Relaxed surfaces of Sc2Os (Fd-3m)

Miller indices refer to the conventional cell with roughly a = 12.3 Å. A slab's termination, or an adsorbate's site, needn't be the most stable one. Unless it was free, the lattice is the bulk crystal's, which may come from another functional.

A (111) slab (32 Os and 64 Sc atoms, net moment 2.6 μB), relaxed in r2SCAN with the first 42 atoms held:
96
Lattice="8.6695 0 0 0 15.016 0 0 0 29.0573" pbc="T T F"
Os 2.167 6.257 11.932
Os 6.502 13.765 11.932
Sc 0.487 0.281 12.272
Sc 3.848 0.281 12.272
Sc 2.167 3.192 12.272
Sc 4.822 7.789 12.272
Sc 8.183 7.789 12.272
Sc 6.502 10.7 12.272
Os 5.01 2.892 12.483
Os 7.995 2.892 12.483
Os 6.502 5.477 12.483
Os 0.675 10.4 12.483
Os 3.66 10.4 12.483
Os 2.167 12.985 12.483
Sc 6.502 0.689 14.041
Sc 0.487 5.287 14.041
Sc 3.848 5.287 14.041
Sc 2.167 8.197 14.041
Sc 4.822 12.795 14.041
Sc 8.183 12.795 14.041
Sc 6.502 3.754 14.529
Sc 2.167 11.262 14.529
Sc 0.487 2.222 15.016
Sc 3.848 2.222 15.016
Sc 6.502 6.819 15.016
Sc 4.822 9.73 15.016
Sc 8.183 9.73 15.016
Sc 2.167 14.327 15.016
Os 6.502 2.031 16.574
Os 5.01 4.616 16.574
Os 7.995 4.616 16.574
Os 2.167 9.539 16.574
Os 0.675 12.124 16.574
Os 3.66 12.124 16.574
Sc 2.167 4.316 16.785
Sc 0.487 7.227 16.785
Sc 3.848 7.227 16.785
Sc 6.502 11.824 16.785
Sc 4.822 14.735 16.785
Sc 8.183 14.735 16.785
Os 2.167 1.251 17.125
Os 6.502 8.759 17.125
Sc 2.167 6.314 7.423
Sc 0.069 12.509 8.047
Sc 4.266 12.509 8.047
Sc 6.502 1.292 8.062
Sc 4.675 4.741 8.095
Sc 8.329 4.741 8.095
Sc 2.167 9.269 8.079
Os 2.167 4.545 9.352
Os 0.679 7.137 9.367
Os 3.656 7.137 9.367
Os 6.502 12.181 9.529
Os 5.11 14.563 9.53
Os 7.894 14.563 9.53
Os 2.167 11.348 9.628
Os 6.502 3.678 9.693
Sc 6.502 6.841 9.727
Sc 4.842 9.786 9.746
Sc 8.162 9.786 9.746
Sc 0.468 2.165 9.764
Sc 3.867 2.165 9.764
Sc 2.167 14.295 9.754
Sc 0.006 5.01 10.99
Sc 4.328 5.01 10.99
Sc 2.167 8.782 10.978
Sc 0.046 12.486 11.045
Sc 4.288 12.486 11.045
Sc 6.502 1.283 11.063
Sc 4.381 2.53 18.012
Sc 8.623 2.53 18.012
Sc 2.167 13.733 17.994
Sc 6.502 6.234 18.079
Sc 4.341 10.006 18.068
Sc 8.663 10.006 18.068
Sc 6.502 0.721 19.303
Sc 0.508 5.23 19.311
Sc 3.827 5.23 19.311
Sc 2.167 8.175 19.33
Sc 4.803 12.851 19.293
Sc 8.201 12.851 19.293
Os 6.502 3.668 19.429
Os 2.167 11.338 19.364
Os 0.775 0.453 19.527
Os 3.559 0.453 19.527
Os 2.167 2.835 19.528
Os 5.014 7.879 19.69
Os 7.99 7.879 19.69
Os 6.502 10.471 19.705
Sc 4.404 2.507 21.01
Sc 8.601 2.507 21.01
Sc 6.502 5.747 20.979
Sc 0.34 10.275 20.962
Sc 3.994 10.275 20.962
Sc 2.167 13.725 20.995
Sc 6.502 8.702 21.634

A (111) slab (16 Os and 32 Sc atoms, net moment 1.4 μB), relaxed in r2SCAN with the first 20 atoms held:
48
Lattice="8.6695 0 0 -4.3348 7.508 0 0 0 28.5701" pbc="T T F"
Os -2.167 6.257 11.932
Sc 4.822 0.281 12.272
Sc 8.183 0.281 12.272
Sc 6.502 3.192 12.272
Os 0.675 2.892 12.483
Os 3.66 2.892 12.483
Os 2.167 5.477 12.483
Sc 2.167 0.689 14.041
Sc -0.487 5.287 14.041
Sc 4.822 5.287 14.041
Sc 2.167 3.754 14.529
Sc -0.487 2.222 15.016
Sc 4.822 2.222 15.016
Sc 2.167 6.819 15.016
Os 2.167 2.031 16.574
Os 0.675 4.616 16.574
Os 3.66 4.616 16.574
Sc -2.167 4.316 16.785
Sc -3.848 7.227 16.785
Sc -0.487 7.227 16.785
Sc -2.167 6.257 7.396
Sc 2.167 1.663 8.125
Sc 0.356 4.8 8.125
Sc 3.978 4.8 8.125
Os -2.167 4.551 9.366
Os -3.645 7.11 9.366
Os -0.69 7.11 9.366
Sc -0.502 2.213 9.769
Sc 4.837 2.213 9.769
Os 2.167 3.754 9.788
Sc 2.167 6.837 9.769
Sc 2.167 1.228 11.019
Sc -0.02 5.017 11.019
Sc 4.355 5.017 11.019
Os 6.502 1.251 17.124
Sc 0.064 2.54 18.037
Sc 4.27 2.54 18.037
Sc 2.167 6.182 18.037
Sc 2.167 0.708 19.319
Sc -0.47 5.277 19.319
Sc 4.805 5.277 19.319
Os 5.123 0.455 19.531
Os 7.882 0.455 19.531
Os 6.502 2.844 19.531
Os 2.167 3.754 19.493
Sc 0.086 2.552 21.014
Sc 4.249 2.552 21.014
Sc 2.167 6.158 21.014

A (110) slab (24 Os and 48 Sc atoms, net moment 2.7 μB), relaxed in r2SCAN with the first 24 atoms held:
72
Lattice="8.6695 0 0 0 12.2605 0 0 0 26.4118" pbc="T T F"
Os 6.502 0.477 11.785
Os 2.167 11.783 11.785
Sc 0.487 4.598 11.973
Sc 3.848 4.598 11.973
Sc 4.822 7.663 11.973
Sc 8.183 7.663 11.973
Sc 6.502 3.065 12.46
Sc 2.167 9.195 12.46
Sc 0.487 1.533 12.947
Sc 3.848 1.533 12.947
Sc 4.822 10.728 12.947
Sc 8.183 10.728 12.947
Os 6.502 5.653 13.135
Os 2.167 6.607 13.135
Sc 6.502 0.844 14.627
Os 5.01 3.542 14.627
Os 7.995 3.542 14.627
Sc 2.167 3.909 14.627
Sc 0 6.13 14.627
Sc 4.335 6.13 14.627
Sc 6.502 8.352 14.627
Os 0.675 8.718 14.627
Os 3.66 8.718 14.627
Sc 2.167 11.417 14.627
Sc 0.478 1.442 7.826
Sc 3.857 1.442 7.826
Os 6.502 5.726 7.783
Os 2.167 6.535 7.783
Sc 4.812 10.819 7.826
Sc 8.192 10.819 7.826
Sc 6.502 3.137 7.907
Sc 2.167 9.123 7.907
Os 6.502 0.475 8.722
Sc 0.45 4.685 8.661
Sc 3.884 4.685 8.661
Sc 4.785 7.575 8.661
Sc 8.219 7.575 8.661
Os 2.167 11.786 8.722
Os 4.982 2.609 10.098
Os 8.022 2.609 10.098
Os 0.647 9.652 10.098
Os 3.688 9.652 10.098
Sc 6.502 5.232 10.28
Sc 2.167 7.029 10.28
Sc 0 0 10.363
Sc 4.335 0 10.363
Sc 2.167 2.197 10.354
Sc 6.502 10.064 10.354
Os 6.502 5.664 16.388
Os 2.167 6.597 16.388
Sc 0.505 1.494 16.462
Sc 3.83 1.494 16.462
Sc 4.84 10.766 16.462
Sc 8.164 10.766 16.462
Sc 6.502 3.004 16.648
Sc 2.167 9.257 16.648
Sc 0.447 4.554 17.237
Sc 3.888 4.554 17.237
Sc 4.781 7.707 17.237
Sc 8.223 7.707 17.237
Os 6.502 0.391 17.705
Os 2.167 11.87 17.705
Os 5.012 2.481 18.717
Os 7.992 2.481 18.717
Os 0.677 9.78 18.717
Os 3.658 9.78 18.717
Sc 2.167 2.299 18.94
Sc 6.502 9.962 18.94
Sc 6.502 4.728 19.069
Sc 2.167 7.532 19.069
Sc 0 0 19.324
Sc 4.335 0 19.324

A (331) slab (32 Os and 64 Sc atoms, net moment 3.5 μB), relaxed in r2SCAN with the first 41 atoms held:
96
Lattice="8.6695 0 0 4.3348 18.8948 0 0 0 27.4863" pbc="T T F"
Sc 6.502 3.481 11.476
Sc 4.335 12.928 11.476
Sc 8.67 12.928 11.476
Sc 3.848 5.084 11.598
Sc 9.157 5.084 11.598
Sc 6.502 10.766 11.985
Os 3.66 10.409 12.069
Os 9.344 10.409 12.069
Sc 9.157 17.789 12.056
Sc 12.517 17.789 12.056
Os 6.502 1.117 12.726
Sc 2.167 7.783 12.688
Os 6.502 13.735 12.819
Os 2.167 0.188 12.945
Sc 6.502 16.409 12.882
Os 10.837 12.806 13.038
Sc 6.502 6.14 13.076
Os 5.01 3.513 13.695
Os 7.995 3.513 13.695
Sc 3.848 15.029 13.708
Sc 9.157 15.029 13.708
Sc 2.167 3.157 13.779
Sc 4.822 8.838 14.166
Sc 8.183 8.838 14.166
Sc 4.335 0.994 14.288
Sc 8.67 0.994 14.288
Sc 10.837 10.442 14.288
Sc 4.822 12.045 14.411
Sc 8.183 12.045 14.411
Sc 10.837 17.727 14.798
Sc 3.848 5.855 14.869
Sc 9.157 5.855 14.869
Os 5.01 17.37 14.882
Os 7.995 17.37 14.882
Os 2.167 8.078 15.539
Sc 6.502 14.744 15.501
Os 6.502 1.801 15.632
Sc 6.502 4.475 15.695
Os 6.502 7.149 15.758
Os 2.167 0.872 15.85
Sc 10.837 13.101 15.888
Sc 10.837 10.349 7.468
Sc 6.502 8.14 8.206
Sc 4.364 5.81 8.401
Sc 8.64 5.81 8.401
Os 3.658 8.355 8.406
Os 9.347 8.355 8.406
Sc 4 13.711 8.666
Sc 9.004 13.711 8.666
Sc 6.502 15.478 8.656
Sc 2.167 3.711 9.342
Sc 4.789 10.729 9.343
Sc 8.215 10.729 9.343
Os 4.956 3.504 9.49
Os 8.048 3.504 9.49
Sc 6.502 1.278 9.582
Os 10.837 12.143 9.766
Os 6.502 13.11 9.786
Os 2.167 6.595 9.894
Os 6.502 5.853 10.029
Sc 2.167 9.429 10.248
Sc 6.502 17.986 10.407
Sc 4.841 7.975 10.812
Sc 8.163 7.975 10.812
Os 5.01 15.498 10.753
Os 7.994 15.498 10.753
Sc 10.837 15.087 10.96
Sc 3.894 1.948 11.453
Sc 9.11 1.948 11.453
Sc 3.859 3.161 16.472
Sc 9.146 3.161 16.472
Sc 6.502 10.067 16.563
Os 3.691 10.53 16.719
Os 9.314 10.53 16.719
Sc 3.883 15.701 16.935
Sc 9.122 15.701 16.935
Sc 4.764 0.179 17.005
Sc 8.241 0.179 17.005
Sc 4.295 7.954 17.007
Sc 8.709 7.954 17.007
Sc 6.502 17.366 17.195
Sc 2.167 5.844 17.551
Sc 4.761 12.877 17.639
Sc 8.243 12.877 17.639
Os 5.102 5.508 17.703
Os 7.903 5.508 17.703
Os 6.502 14.915 18.02
Os 10.837 14.093 18.228
Sc 6.502 3.454 18.496
Os 6.502 7.722 18.635
Os 2.167 8.55 18.571
Sc 10.837 11.455 18.678
Sc 4.78 9.767 19.205
Sc 8.224 9.767 19.205
Sc 4.185 6.771 19.796
Sc 8.82 6.771 19.796

A (311) slab (24 Os and 48 Sc atoms, net moment 2.7 μB), relaxed in r2SCAN with the first 27 atoms held:
72
Lattice="8.6695 0 0 -4.3348 14.3768 0 0 0 25.8292" pbc="T T F"
Sc 2.167 11.403 10.986
Sc -2.167 13.723 11.147
Sc 6.502 1.667 11.308
Os 0.675 1.51 11.639
Os 3.66 1.51 11.639
Sc -0.487 4.361 11.816
Sc 4.822 4.361 11.816
Sc 2.167 6.175 11.91
Os -2.167 9.309 11.927
Sc 0.487 13.51 12.741
Sc 3.848 13.51 12.741
Os 2.167 8.902 12.79
Sc 2.167 3.267 12.995
Sc 0 10.456 12.995
Sc 4.335 10.456 12.995
Sc -0.487 7.401 13.249
Sc 4.822 7.401 13.249
Os -2.167 12.009 13.2
Sc 2.167 0.36 14.08
Os 2.167 11.602 14.063
Sc -0.487 2.173 14.174
Sc 4.822 2.173 14.174
Os 0.675 5.024 14.351
Os 3.66 5.024 14.351
Sc 6.502 4.868 14.683
Sc 2.167 7.188 14.843
Sc -2.167 9.509 15.004
Sc 6.502 6.153 7.478
Sc 2.167 7.833 7.461
Os -0.247 7.975 8.211
Os 4.582 7.975 8.211
Sc 0.532 10.668 8.223
Sc 3.802 10.668 8.223
Sc -2.167 12.795 8.378
Sc 0.28 2.645 8.684
Sc 4.054 2.645 8.684
Os 6.502 1.819 8.773
Sc 0.421 5.658 9.231
Sc 3.914 5.658 9.231
Sc -2.167 9.564 9.154
Os 2.167 1.02 9.316
Os 6.502 4.261 9.482
Sc 0.441 14.114 9.602
Sc 3.893 14.114 9.602
Os 2.167 3.72 10.347
Os -0.663 11.561 10.369
Os 4.998 11.561 10.369
Sc 6.502 6.871 10.463
Sc 0.479 8.67 10.585
Sc 3.856 8.67 10.585
Sc -0.46 12.23 15.435
Sc 4.795 12.23 15.435
Os 0.652 9.314 15.585
Os 3.682 9.314 15.585
Os 2.167 2.734 15.681
Sc 2.167 14.012 15.714
Os 6.502 2.381 16.279
Sc -0.453 6.813 16.385
Sc 4.788 6.813 16.385
Os 2.167 5.531 16.667
Sc 2.167 11.226 16.774
Sc 0.379 0.884 16.854
Sc 3.956 0.884 16.854
Sc 0.274 3.926 17.246
Sc 4.06 3.926 17.246
Os 6.502 4.751 17.209
Sc 2.167 8.076 17.622
Sc -0.525 10.253 17.758
Sc 4.859 10.253 17.758
Os 0.341 12.876 17.778
Os 3.993 12.876 17.778
Sc -2.167 12.904 18.304
